Relaxed point defects in Ag2GeTe2Se (Cmc21)

Each is one defect in a periodic cell, named by the atoms that it adds and removes. Nearby atoms may have rearranged, and its site needn't be the most stable one. Unless it was free, the lattice is the bulk crystal's, which may come from another functional.

One interstitial Ge atom (Ag16Ge9Se8Te16, charge +1, atomic moments summing to 0.6 μB), relaxed in r2SCAN+rVV10:
49
Lattice="0 -7.4781 7.0229 0 -7.4781 -7.0229 13.1631 0 0" pbc="T T T"
Se 6.567 -6.256 -4.548
Te 11.043 -6.079 -4.322
Te 2.17 -5.975 -4.316
Te 4.391 -9.719 -4.2
Te 8.749 -9.663 -4.207
Ge -0.001 -4.841 -3.603
Ag 11.411 -8.637 -3.454
Ag 1.785 -8.529 -3.47
Ge 6.555 -8.421 -3.474
Ag 8.622 -4.917 -3.54
Ag 4.613 -4.867 -3.45
Se 0.006 -12.339 -1.053
Se 0.013 -4.872 -1.07
Se 6.611 -8.58 -0.955
Se 6.587 -1.175 -0.946
Te 8.718 -12.664 -0.836
Te 4.451 -12.629 -0.82
Te 2.151 -8.922 -0.807
Te 11.024 -8.906 -0.78
Te 4.422 -5.153 -0.756
Te 8.758 -5.158 -0.828
Te 2.085 -1.385 -0.838
Te 11.053 -1.391 -0.829
Ge 6.574 -13.836 -0.064
Ge 0.001 -10.114 -0.08
Ge 13.152 -2.642 -0.103
Ag 2.019 -13.719 -0.008
Ag 11.172 -13.723 -0.031
Ag 8.6 -10.069 0.007
Ag 4.616 -10.021 0.002
Ag 1.961 -6.314 0.012
Ge 6.601 -6.339 -0.048
Ag 11.212 -6.278 0.006
Ag 4.467 -2.479 0.023
Ag 8.693 -2.53 0.041
Ge 6.567 -3.634 1.407
Se 0.041 -2.652 2.418
Se 13.131 -10.091 2.454
Se 6.599 -6.381 2.457
Te 4.426 -9.772 2.72
Te 8.705 -9.784 2.715
Te 2.139 -6.041 2.723
Te 11.004 -6.019 2.727
Ge 13.158 -4.859 3.439
Ag 1.969 -8.682 3.458
Ag 11.147 -8.656 3.458
Ge 6.567 -8.631 3.539
Ag 4.635 -4.918 3.488
Ag 8.54 -4.86 3.482

Se in place of one Ag atom (Ag15Ge8Se9Te16, charge +1), loosely relaxed in r2SCAN+rVV10:
48
Lattice="0 -7.4781 7.0229 0 -7.4781 -7.0229 13.1631 0 0" pbc="T T T"
Se 13.074 -10.06 -4.592
Se 6.601 -6.386 -4.553
Te 10.989 -6.042 -4.383
Te 8.675 -9.81 -4.34
Te 4.426 -9.846 -4.224
Te 2.218 -6.011 -4.063
Ag 1.938 -8.754 -3.58
Ge 6.564 -8.619 -3.559
Ge 13.069 -4.788 -3.645
Ag 11.087 -8.649 -3.546
Ag 8.561 -4.9 -3.516
Ag 4.803 -4.851 -3.438
Se 0.167 -12.32 -1.113
Se 13.061 -4.872 -1.09
Se 6.512 -8.637 -1.027
Te 2.205 -1.778 -0.887
Te 4.503 -12.564 -0.753
Te 8.746 -12.622 -0.796
Te 2.034 -8.858 -0.843
Te 10.95 -8.868 -0.825
Te 8.669 -5.174 -0.801
Te 11.044 -1.337 -0.805
Te 4.439 -5.16 -0.746
Ge 13.068 -10.112 -0.172
Ag 11.312 -13.625 -0.082
Ge 6.557 -6.395 -0.063
Ag 1.932 -6.234 -0.077
Ge 13.092 -2.66 -0.09
Ag 8.617 -2.517 -0.057
Ge 6.663 -13.861 -0.039
Ag 8.531 -9.993 -0.01
Ag 11.12 -6.266 -0.003
Ag 4.434 -9.88 0.054
Ag 4.791 -2.574 0.116
Se 2.765 -14.185 0.491
Se 0.013 -10.067 2.369
Se 6.534 -6.318 2.481
Te 8.717 -9.752 2.704
Te 10.977 -6.056 2.711
Te 2.016 -6.015 2.651
Te 4.426 -9.747 2.782
Ge 6.59 -8.544 3.414
Ge 13.065 -4.797 3.449
Ag 11.21 -8.684 3.485
Ag 1.936 -8.592 3.51
Ag 4.436 -5.019 3.511
Ag 8.547 -4.945 3.508
Se 6.601 -8.574 5.958

Te in place of one Ag atom (Ag15Ge8Se8Te17, charge +1), relaxed in r2SCAN+rVV10:
48
Lattice="0 -7.4781 7.0229 0 -7.4781 -7.0229 13.1631 0 0" pbc="T T T"
Te 2.601 -6.953 -6.327
Se 13.12 -10.015 -4.618
Se 6.593 -6.406 -4.562
Te 8.675 -9.784 -4.357
Te 10.98 -6.018 -4.428
Te 4.426 -9.912 -4.149
Te 2.24 -5.796 -3.757
Ag 1.976 -8.599 -3.676
Ag 11.106 -8.625 -3.592
Ge 13.006 -4.737 -3.582
Ge 6.554 -8.63 -3.543
Ag 8.559 -4.909 -3.523
Ag 5.013 -4.747 -3.335
Se 0.23 -12.319 -1.126
Te 2.233 -2.064 -1.119
Se 6.489 -8.643 -1.011
Se 12.852 -4.909 -1.049
Te 10.948 -8.947 -0.881
Te 2.028 -8.848 -0.899
Te 4.386 -12.683 -0.753
Te 8.701 -12.607 -0.769
Te 8.663 -5.202 -0.809
Te 11.084 -1.303 -0.795
Te 4.456 -5.115 -0.684
Ge 13.085 -10.118 -0.167
Ag 1.879 -6.193 -0.237
Ag 11.34 -13.574 -0.118
Ge 13.113 -2.687 -0.119
Ag 8.694 -2.543 -0.077
Ge 6.621 -13.867 -0.047
Ag 4.396 -9.963 -0.017
Ag 8.511 -9.97 0.009
Ge 6.548 -6.401 -0.042
Ag 10.997 -6.407 0.086
Ag 4.823 -2.49 0.176
Se 0.018 -10.035 2.362
Se 6.582 -6.313 2.498
Te 2.017 -5.952 2.509
Te 4.46 -9.732 2.728
Te 8.737 -9.749 2.72
Te 10.989 -6.011 2.777
Ag 1.975 -8.494 3.403
Ge 6.608 -8.54 3.42
Ge 13.11 -4.758 3.44
Ag 11.217 -8.668 3.488
Ag 4.437 -5.115 3.505
Ag 8.557 -4.897 3.539
Se 6.652 -8.588 5.962

Ag in place of one Se atom (Ag17Ge8Se7Te16, charge +1), loosely relaxed in r2SCAN+rVV10:
48
Lattice="0 -7.4781 7.0229 0 -7.4781 -7.0229 13.1631 0 0" pbc="T T T"
Se 6.547 -6.342 -4.555
Te 2.115 -6.066 -4.5
Se 13.153 -9.94 -4.447
Te 8.704 -9.764 -4.356
Te 11.014 -6.051 -4.407
Te 4.476 -9.824 -4.326
Ag 2.117 -8.611 -3.616
Ge 6.583 -8.575 -3.589
Ag 4.485 -4.961 -3.597
Ag 8.59 -4.922 -3.617
Ag 11.093 -8.598 -3.534
Ge 0.013 -4.992 -3.415
Se 13.159 -12.298 -1.058
Se 6.579 -8.577 -1.055
Te 2.096 -8.922 -0.889
Te 8.711 -5.1 -0.871
Te 4.478 -12.559 -0.822
Te 8.688 -12.614 -0.791
Te 11.061 -8.881 -0.821
Ag 0.048 -5.183 -0.85
Te 4.465 -5.074 -0.846
Te 2.042 -1.483 -0.793
Te 11.123 -1.455 -0.688
Ag 2.044 -13.765 -0.212
Ge 6.564 -13.835 -0.07
Ag 11.153 -13.72 -0.112
Ge 6.581 -6.332 -0.115
Ag 8.619 -2.466 -0.073
Ag 4.523 -2.435 -0.051
Ge -0.001 -10.094 0.02
Ag 8.6 -9.964 -0.033
Ag 4.56 -9.929 0.016
Ge 0.001 -2.84 0.089
Ag 2.356 -6.497 0.2
Ag 10.859 -6.423 0.231
Se 6.612 -6.353 2.418
Se 13.155 -10.206 2.488
Te 4.425 -9.765 2.746
Te 8.76 -9.738 2.699
Te 2.113 -6.002 2.828
Te 11.03 -6.057 2.885
Ge 6.593 -8.589 3.408
Ag 1.908 -8.699 3.493
Ag 4.652 -4.967 3.469
Ag 8.536 -4.883 3.511
Ge 13.145 -4.715 3.474
Ag 11.26 -8.732 3.609
Se 6.573 -8.576 5.96

Ag in place of one Se atom (Ag17Ge8Se7Te16, charge -1), relaxed in r2SCAN+rVV10:
48
Lattice="0 -7.4781 7.0229 0 -7.4781 -7.0229 13.1631 0 0" pbc="T T T"
Te 2.049 -5.965 -4.659
Se 6.601 -6.366 -4.505
Se 13.068 -9.998 -4.404
Te 8.697 -9.799 -4.402
Te 4.424 -9.79 -4.348
Te 11.176 -5.894 -4.243
Ag 2.02 -8.493 -3.671
Ge 6.567 -8.636 -3.593
Ag 4.44 -5.122 -3.559
Ag 10.995 -8.546 -3.434
Ag 8.581 -5.013 -3.404
Ge 0.232 -4.708 -3.203
Ag 10.837 -3.838 -2.184
Se 6.509 -8.741 -1.065
Se 0.035 -12.246 -0.946
Te 2.127 -8.811 -0.913
Te 2.001 -2.091 -0.907
Te 8.712 -12.537 -0.811
Te 4.367 -5.108 -0.796
Te 4.387 -12.783 -0.73
Te 11.179 -8.425 -0.685
Te 8.734 -5.523 -0.661
Te 11.197 -1.518 -0.63
Ag 2.03 -14.402 -0.291
Ag 8.73 -2.8 -0.196
Ag 8.786 -9.805 -0.067
Ge 6.415 -6.479 -0.109
Ge 6.622 -13.834 -0.048
Ag 11.104 -13.665 0.014
Ag 4.427 -10.098 0.046
Ge 0.003 -9.952 -0.029
Ag 12.234 -5.779 0.01
Ag 4.703 -2.405 -0.05
Ag 1.969 -6.334 0.193
Ge 13.044 -3.306 0.167
Se 0.044 -10.055 2.414
Se 6.552 -6.377 2.454
Te 8.705 -9.802 2.704
Te 11.08 -6.044 2.666
Te 4.401 -9.839 2.81
Te 2.091 -5.843 2.864
Ge 6.552 -8.604 3.418
Ag 1.968 -8.486 3.53
Ag 8.617 -4.977 3.457
Ag 11.245 -8.666 3.591
Ag 4.705 -4.878 3.61
Ge 13.056 -4.703 3.617
Se 6.74 -8.591 5.963

Ag in place of one Se atom (Ag17Ge8Se7Te16, charge -3), loosely relaxed in r2SCAN+rVV10:
48
Lattice="0 -7.4781 7.0229 0 -7.4781 -7.0229 13.1631 0 0" pbc="T T T"
Te 2.058 -5.992 -4.614
Se 0.001 -10.025 -4.465
Te 11.123 -5.941 -4.479
Te 8.6 -9.68 -4.429
Te 4.572 -9.633 -4.442
Se 6.597 -6.026 -3.963
Ag 11.049 -8.565 -3.808
Ag 2.114 -8.558 -3.733
Ge 6.595 -8.336 -3.485
Ge 0.065 -4.868 -3.365
Ag 4.251 -4.959 -3.341
Ag 8.899 -4.848 -3.339
Se 13.112 -12.273 -0.983
Te 2.098 -8.871 -0.991
Te 11.19 -8.722 -1.025
Se 6.609 -8.624 -0.998
Te 4.576 -12.726 -0.835
Te 8.572 -12.674 -0.757
Ag -0.001 -5.557 -0.838
Te 1.959 -1.619 -0.817
Te 11.152 -1.578 -0.75
Te 4.386 -5.081 -0.59
Te 8.726 -5.042 -0.596
Ag 2.095 -13.817 -0.358
Ag 11.017 -13.814 -0.2
Ag 4.505 -10.077 -0.176
Ag 8.846 -9.977 -0.242
Ag 4.589 -2.318 -0.222
Ag 8.523 -2.28 -0.204
Ge 6.567 -6.353 -0.095
Ge 0.014 -10.038 -0.003
Ge 13.13 -3.147 0.051
Ge 6.579 -14.139 0.304
Ag 2.277 -6.617 0.416
Ag 10.842 -6.513 0.423
Se 6.574 -6.463 2.368
Se 0.026 -10.103 2.477
Te 8.797 -9.829 2.514
Te 4.356 -9.894 2.56
Te 10.941 -5.972 3.044
Te 2.198 -5.884 2.987
Ge 6.566 -8.787 3.22
Ag 11.181 -8.725 3.532
Ag 2.009 -8.617 3.472
Ag 4.853 -4.733 3.513
Ge 13.129 -4.729 3.545
Ag 8.328 -4.771 3.574
Se 6.561 -8.584 5.579

Ag in place of one Te atom (Ag17Ge8Se8Te15, charge +1), loosely relaxed in r2SCAN+rVV10:
48
Lattice="0 -7.4781 7.0229 0 -7.4781 -7.0229 13.1631 0 0" pbc="T T T"
Se 6.727 -6.348 -4.594
Se 13.08 -10.058 -4.512
Te 4.504 -9.71 -4.462
Te 8.717 -9.865 -4.277
Te 11.188 -5.969 -4.206
Ge 6.631 -8.572 -3.612
Ag 11.078 -8.596 -3.536
Ge 0.364 -5.079 -3.547
Ag 8.69 -4.852 -3.528
Ag 2.08 -9.099 -3.408
Ag 4.988 -4.832 -3.387
Ag 2.432 -6.318 -2.639
Se 6.605 -8.621 -1.081
Se 13.097 -12.299 -1.018
Se 12.785 -4.785 -1.045
Te 8.67 -12.641 -0.838
Te 11.043 -8.895 -0.791
Te 4.289 -5.226 -0.771
Te 8.601 -5.11 -0.806
Te 10.996 -1.304 -0.763
Ag 2.007 -13.858 -0.712
Te 4.4 -12.539 -0.703
Te 2.119 -8.759 -0.727
Te 2.102 -1.581 -0.734
Ag 4.671 -2.553 -0.166
Ge 6.541 -13.812 -0.101
Ge 6.513 -6.409 -0.12
Ge 13.157 -10.082 -0.006
Ag 8.607 -10.031 -0.043
Ag 4.593 -9.886 0.032
Ge 13.043 -2.625 -0.027
Ag 8.582 -2.458 0.012
Ag 11.105 -13.669 0.114
Ag 10.942 -6.329 0.145
Ag 1.521 -6.119 0.103
Se 6.482 -6.336 2.408
Se 0.21 -10.225 2.474
Te 8.751 -9.708 2.672
Te 2.115 -5.955 2.748
Te 4.405 -9.787 2.763
Te 11.044 -6.215 2.865
Ge 6.576 -8.571 3.381
Ag 8.566 -5.055 3.443
Ag 11.352 -8.932 3.536
Ge 13.091 -4.821 3.469
Ag 1.969 -8.559 3.578
Ag 4.591 -4.801 3.57
Se 6.595 -8.55 5.913

Ag in place of one Te atom (Ag17Ge8Se8Te15, charge -1), relaxed in r2SCAN+rVV10:
48
Lattice="0 -7.4781 7.0229 0 -7.4781 -7.0229 13.1631 0 0" pbc="T T T"
Ag 2.003 -6.358 -5.635
Se 6.784 -6.44 -4.68
Te 4.51 -9.925 -4.42
Te 8.745 -9.969 -4.345
Te 11.072 -5.985 -4.137
Ge 0.321 -5.008 -4.059
Ag 2.01 -8.797 -3.796
Ge 6.641 -8.693 -3.709
Ag 11.17 -8.69 -3.675
Ag 4.923 -4.932 -3.637
Ag 8.562 -4.759 -3.502
Ag 2.376 -6.151 -2.838
Se 13.121 -4.598 -1.35
Se 6.549 -8.647 -1.149
Te 8.67 -12.663 -1.017
Te 2.1 -8.779 -0.982
Te 11.122 -9.086 -0.89
Te 4.309 -5.151 -0.937
Te 11.022 -1.241 -0.901
Te 8.666 -5.233 -0.813
Te 2.067 -1.006 -0.584
Te 4.251 -12.802 -0.507
Se 0.349 -12.502 -0.302
Ag 11.338 -6.381 -0.348
Ge 6.567 -13.861 -0.165
Ag 4.489 -10.045 -0.18
Ge 6.482 -6.418 -0.171
Ag 4.405 -2.477 -0.187
Ge 13.153 -2.501 -0.16
Ag 8.583 -10.058 -0.109
Ag 8.681 -2.534 -0.101
Ge 0.109 -10.169 0.041
Ag 1.629 -6.159 -0.033
Ag 11.076 -13.637 0.12
Se 13.116 -2.633 2.296
Se 6.343 -6.348 2.407
Te 11.144 -6.042 2.413
Se 0.189 -10.054 2.506
Te 4.354 -9.826 2.622
Te 8.698 -9.675 2.604
Te 1.937 -5.943 2.66
Ag 8.622 -5.28 3.23
Ge 6.499 -8.595 3.345
Ag 11.277 -8.588 3.394
Ag 2.085 -8.467 3.661
Ag 4.276 -4.977 3.747
Ge 13.012 -4.669 3.761
Se 6.558 -8.642 5.904

Ge in place of one Se atom (Ag16Ge9Se7Te16, charge -2), relaxed in r2SCAN+rVV10:
48
Lattice="0 -7.4781 7.0229 0 -7.4781 -7.0229 13.1631 0 0" pbc="T T T"
Se 13.16 -10.048 -4.573
Se 6.569 -6.318 -4.502
Te 2.046 -5.991 -4.389
Te 11.095 -6.005 -4.364
Te 4.453 -9.744 -4.301
Te 8.694 -9.727 -4.316
Ag 1.991 -8.594 -3.543
Ag 11.175 -8.617 -3.534
Ge 6.569 -8.541 -3.514
Ag 4.489 -5.003 -3.486
Ag 8.648 -4.987 -3.502
Ge 13.149 -4.782 -3.352
Se 13.151 -12.316 -1.087
Se 6.587 -8.593 -0.988
Se 6.599 -1.143 -1.048
Te 8.682 -12.663 -0.857
Ge 13.151 -5.098 -0.884
Te 4.488 -12.649 -0.814
Te 2.142 -8.971 -0.818
Te 11.025 -8.946 -0.799
Te 8.834 -5.194 -0.781
Te 2.099 -1.397 -0.768
Te 4.332 -5.147 -0.748
Te 11.105 -1.403 -0.743
Ge 6.587 -13.883 -0.052
Ag 1.995 -13.709 -0.078
Ag 11.156 -13.714 -0.06
Ge 6.575 -6.276 -0.137
Ge 0.027 -2.81 -0.111
Ag 8.582 -10.057 0
Ge 13.158 -10.122 -0.035
Ag 4.595 -10.02 0.024
Ag 1.972 -6.352 -0.013
Ag 11.193 -6.334 0.03
Ag 4.563 -2.494 -0.029
Ag 8.656 -2.538 -0.04
Se 6.574 -6.369 2.398
Se 0.011 -10.09 2.463
Te 8.715 -9.808 2.714
Te 2.138 -6.009 2.731
Te 4.439 -9.819 2.753
Te 11.034 -6.064 2.776
Ge 6.577 -8.586 3.411
Ag 8.56 -4.899 3.422
Ge 13.158 -4.78 3.412
Ag 1.982 -8.658 3.524
Ag 11.182 -8.727 3.544
Ag 4.635 -4.904 3.478

Ge in place of one Se atom (Ag16Ge9Se7Te16, charge -1, atomic moments summing to 0.6 μB), relaxed in r2SCAN+rVV10:
48
Lattice="0 -7.4781 7.0229 0 -7.4781 -7.0229 13.1631 0 0" pbc="T T T"
Se 13.157 -10.03 -4.555
Se 6.572 -6.314 -4.55
Te 2.064 -5.978 -4.374
Te 4.445 -9.758 -4.302
Te 8.711 -9.737 -4.317
Te 11.096 -5.98 -4.318
Ag 1.995 -8.584 -3.551
Ge 6.573 -8.553 -3.587
Ag 11.174 -8.599 -3.532
Ag 4.509 -4.994 -3.516
Ag 8.632 -4.977 -3.529
Ge 0.011 -4.759 -3.363
Se 13.152 -12.331 -1.067
Se 6.582 -8.6 -1.051
Se 6.594 -1.151 -1.063
Ge 0.004 -5.113 -0.877
Te 4.468 -12.655 -0.807
Te 8.701 -12.666 -0.816
Te 2.148 -9.002 -0.836
Te 11.02 -8.969 -0.809
Te 8.74 -5.17 -0.796
Te 4.426 -5.141 -0.774
Te 2.082 -1.438 -0.798
Te 11.094 -1.423 -0.749
Ge 6.582 -13.876 -0.076
Ag 1.99 -13.751 -0.066
Ge 6.578 -6.353 -0.098
Ge 0.007 -2.806 -0.08
Ag 11.167 -13.739 -0.013
Ge 13.159 -10.127 -0.03
Ag 4.621 -10.032 0.029
Ag 8.561 -10.044 0.006
Ag 2.033 -6.391 -0.012
Ag 11.146 -6.358 0.027
Ag 4.549 -2.479 -0.02
Ag 8.642 -2.512 -0.03
Se 6.587 -6.346 2.437
Se 0.003 -10.067 2.466
Te 8.713 -9.788 2.723
Te 2.123 -5.988 2.717
Te 4.437 -9.802 2.751
Te 11.038 -6.037 2.76
Ge 6.573 -8.585 3.417
Ge 13.153 -4.76 3.437
Ag 11.178 -8.687 3.54
Ag 1.983 -8.632 3.5
Ag 4.613 -4.917 3.488
Ag 8.578 -4.899 3.474

Ge in place of one Ag atom (Ag15Ge9Se8Te16, charge +1), relaxed in r2SCAN+rVV10:
48
Lattice="0 -7.4781 7.0229 0 -7.4781 -7.0229 13.1631 0 0" pbc="T T T"
Se 13.085 -10.042 -4.587
Se 6.606 -6.389 -4.52
Te 8.709 -9.814 -4.276
Te 2.201 -6.107 -4.293
Te 11.029 -5.997 -4.308
Te 4.479 -9.874 -4.237
Ge 0.013 -4.808 -3.666
Ag 2 -8.786 -3.581
Ge 6.582 -8.619 -3.529
Ag 11.113 -8.627 -3.521
Ag 4.67 -4.895 -3.524
Ag 8.559 -4.893 -3.524
Se 12.874 -12.193 -1.125
Se 0.085 -4.837 -1.117
Se 6.727 -1.14 -1.055
Se 6.493 -8.663 -1.005
Te 2.104 -8.948 -0.849
Te 10.989 -8.7 -0.781
Te 8.686 -5.226 -0.818
Te 4.465 -5.149 -0.793
Te 11.085 -1.447 -0.842
Te 4.434 -12.764 -0.713
Te 8.69 -12.589 -0.746
Te 2.306 -1.574 -0.704
Ge 1.957 -13.819 -0.062
Ge 13.064 -9.998 -0.119
Ge 6.557 -6.411 -0.063
Ag 2.05 -6.323 -0.08
Ge 0.034 -2.636 -0.071
Ge 6.643 -13.92 -0.009
Ag 11.094 -13.818 0.007
Ag 4.485 -10.087 0.05
Ag 8.601 -9.921 -0.024
Ag 11.237 -6.08 0.014
Ag 8.669 -2.61 0.025
Ag 4.885 -2.585 0.1
Se 0.108 -10.053 2.423
Se 6.533 -6.333 2.475
Te 8.732 -9.751 2.705
Te 10.963 -6.066 2.723
Te 2.022 -5.986 2.662
Te 4.429 -9.748 2.772
Ge 6.595 -8.563 3.422
Ge 13.048 -4.789 3.415
Ag 11.246 -8.718 3.45
Ag 8.528 -4.965 3.549
Ag 2.022 -8.531 3.634
Ag 4.474 -5.043 3.57
